Relaxed crystal structures

CrOF3 (P41), relaxed in r2SCAN+U:
{"group": "P4_1", "cell": {"a": 5.152, "c": 8.871}, "sites": [["Cr", "4a", 0.0713, 0.3884, 0], ["O", "4a", 0.1828, 0.5792, 0.4143], ["F", "4a", 0.0652, 0.8183, 0.6621], ["F", "4a", 0.077, 0.6489, 0.1241], ["F", "4a", 0.2944, 0.5555, 0.8769]]}

CaCrF6 (R-3), relaxed in HSE06:
{"group": "R-3", "cell": {"a": 5.665, "c": 14.114}, "sites": [["Ca", "3a", 0, 0, 0], ["Cr", "3b", 0, 0, 0.5], ["F", "18f", -0.0918, 0.203, 0.4255]]}
